Relaxed crystal structures

GeIr2O6 (P-31m), relaxed in r2SCAN:
{"group": "P-31m", "cell": {"a": 5.273, "c": 4.508}, "sites": [["Ge", "1a", 0, 0, 0], ["Ir", "2c", "1/3", "2/3", 0], ["O", "6k", 0.3251, 0, 0.2057]]}

GeIr2O6 (Pnnm), relaxed in r2SCAN:
{"group": "Pnnm", "cell": {"a": 4.454, "b": 13.476, "c": 3.081}, "sites": [["Ge", "2a", 0, 0, 0], ["Ir", "4g", -0.0061, 0.3341, 0], ["O", "4g", 0.2955, 0.099, 0], ["O", "4g", 0.3103, 0.4386, 0], ["O", "4g", 0.6892, 0.2309, 0]]}

GeIr2O6 (P-421m), relaxed in r2SCAN:
{"group": "P-42_1m", "cell": {"a": 4.467, "c": 36.795}, "sites": [["Ge", "2c", 0, 0.5, 0.0193], ["Ge", "2c", 0, 0.5, 0.9418], ["Ge", "2c", 0, 0.5, 0.0966], ["Ge", "2c", 0, 0.5, 0.8642], ["Ir", "2c", 0, 0.5, 0.1775], ["Ir", "2c", 0, 0.5, 0.7804], ["Ir", "2c", 0, 0.5, 0.2631], ["Ir", "2c", 0, 0.5, 0.6939], ["Ir", "2c", 0, 0.5, 0.3492], ["Ir", "2c", 0, 0.5, 0.6077], ["Ir", "2c", 0, 0.5, 0.4354], ["Ir", "2c", 0, 0.5, 0.5216], ["O", "4e", 0.3071, 0.8071, 0.0194], ["O", "4e", 0.307, 0.807, 0.942], ["O", "4e", 0.3068, 0.8068, 0.097], ["O", "4e", 0.3037, 0.8037, 0.865], ["O", "4e", 0.3108, 0.8108, 0.1763], ["O", "4e", 0.3081, 0.8081, 0.7799], ["O", "4e", 0.3094, 0.8094, 0.2631], ["O", "4e", 0.3091, 0.8091, 0.6939], ["O", "4e", 0.3093, 0.8093, 0.3492], ["O", "4e", 0.3091, 0.8091, 0.6077], ["O", "4e", 0.3092, 0.8092, 0.4354], ["O", "4e", 0.3091, 0.8091, 0.5216]]}

GeIr2O6 (P21/c), relaxed in r2SCAN:
{"group": "P2_1/c", "cell": {"a": 34.835, "b": 4.475, "c": 5.41, "beta": 119.4}, "sites": [["Ge", "4e", 0.0392, -0.001, -0.2294], ["Ge", "4e", 0.1173, 0.0041, 0.3127], ["Ir", "4e", 0.1999, 0.002, -0.1146], ["Ir", "4e", 0.2855, -0.4993, -0.0091], ["Ir", "4e", 0.3713, 0.0002, 0.0944], ["Ir", "4e", 0.4571, 0, -0.302], ["O", "4e", 0.0629, 0.1939, 0.1268], ["O", "4e", 0.0152, 0.693, 0.9132], ["O", "4e", 0.1413, 0.2991, 0.1649], ["O", "4e", 0.0938, 0.6943, 0.4566], ["O", "4e", 0.2265, 0.1888, 0.2665], ["O", "4e", 0.173, 0.8153, 0.5033], ["O", "4e", 0.3122, 0.3092, 0.3702], ["O", "4e", 0.259, 0.691, 0.612], ["O", "4e", 0.3981, 0.1903, 0.4745], ["O", "4e", 0.3445, 0.8097, 0.7144], ["O", "4e", 0.4839, 0.1906, 0.0781], ["O", "4e", 0.4303, 0.6904, 0.8181]]}

GeIr2O6 (P2/c), relaxed in r2SCAN:
{"group": "P2/c", "cell": {"a": 3.163, "b": 4.455, "c": 14.096, "beta": 84.61}, "sites": [["Ge", "2e", 0, 0.1152, 0.25], ["Ir", "4g", 0.7129, 0.5833, 0.0924], ["O", "4g", 0.2431, 0.7146, 0.0127], ["O", "4g", 0.6692, -0.0521, 0.1703], ["O", "4g", 0.1843, 0.4241, 0.1665]]}

GeIr2O6 (C2), no spin, relaxed in r2SCAN:
{"group": "C2", "cell": {"a": 13.523, "b": 4.44, "c": 3.155, "beta": 95.59}, "sites": [["Ge", "2a", 0, 0.33, 0], ["Ir", "4c", 0.1675, 0.8039, 0.721], ["O", "4c", 0.238, 0.9722, 0.2462], ["O", "4c", 0.0815, 0.1609, 0.6679], ["O", "4c", 0.0902, 0.636, 0.1843]]}

GeIr2O6 (Pbcn), relaxed in r2SCAN:
{"group": "Pbcn", "cell": {"a": 13.053, "b": 5.484, "c": 5.104}, "sites": [["Ge", "4c", 0, 0.1395, 0.25], ["Ir", "8d", 0.1655, 0.3525, 0.7448], ["O", "8d", 0.0847, 0.3794, 0.4063], ["O", "8d", 0.0748, 0.1086, 0.9278], ["O", "8d", 0.2557, 0.1134, 0.5783]]}

GeIr2O6 (P-421m), relaxed in r2SCAN:
{"group": "P-42_1m", "cell": {"a": 4.469, "c": 9.215}, "sites": [["Ge", "2c", 0, 0.5, 0.0788], ["Ir", "2c", 0, 0.5, 0.7558], ["Ir", "2c", 0, 0.5, 0.4128], ["O", "4e", 0.3035, 0.8035, 0.0744], ["O", "4e", 0.3108, 0.8108, 0.7602], ["O", "4e", 0.3083, 0.8083, 0.414]]}

GeIr2O6 (P21/c), relaxed in r2SCAN:
{"group": "P2_1/c", "cell": {"a": 9.205, "b": 4.482, "c": 5.407, "beta": 124.53}, "sites": [["Ge", "2a", 0, 0, 0], ["Ir", "4e", 0.3296, 1.0033, 1.0047], ["O", "4e", 0.0938, 0.2986, 0.313], ["O", "4e", 0.4349, 0.3115, 0.3085], ["O", "4e", 0.2227, 0.6848, 0.6987]]}

GeIr2O6 (P2/c), relaxed in r2SCAN:
{"group": "P2/c", "cell": {"a": 4.467, "b": 18.41, "c": 8.933, "beta": 89.96}, "sites": [["Ge", "4g", -0.0047, 0.0775, 0.0019], ["Ge", "2f", 0.5, 0.0023, 0.25], ["Ge", "2f", 0.5, 0.1583, 0.25], ["Ir", "4g", -0.0024, 0.242, 0], ["Ir", "4g", 0.0006, 0.4139, 0.0007], ["Ir", "2f", 0.5, 0.3263, 0.25], ["Ir", "2f", 0.5, 0.4995, 0.25], ["Ir", "2f", 0.5, 0.6712, 0.25], ["Ir", "2f", 0.5, 0.8415, 0.25], ["O", "4g", 0.3056, 0.0802, 0.1535], ["O", "4g", 0.3099, 0.239, 0.1561], ["O", "4g", 0.3096, 0.4134, 0.155], ["O", "4g", 0.6949, 0.0742, 0.8483], ["O", "4g", 0.6907, 0.2434, 0.8464], ["O", "4g", 0.6914, 0.4143, 0.8458], ["O", "4g", 0.8069, 0, 0.0968], ["O", "4g", 0.7995, 0.156, 0.0962], ["O", "4g", 0.8097, 0.3276, 0.0968], ["O", "4g", 0.809, 0.4999, 0.0954], ["O", "4g", 0.8075, 0.6716, 0.0946], ["O", "4g", 0.8152, 0.8438, 0.0967]]}
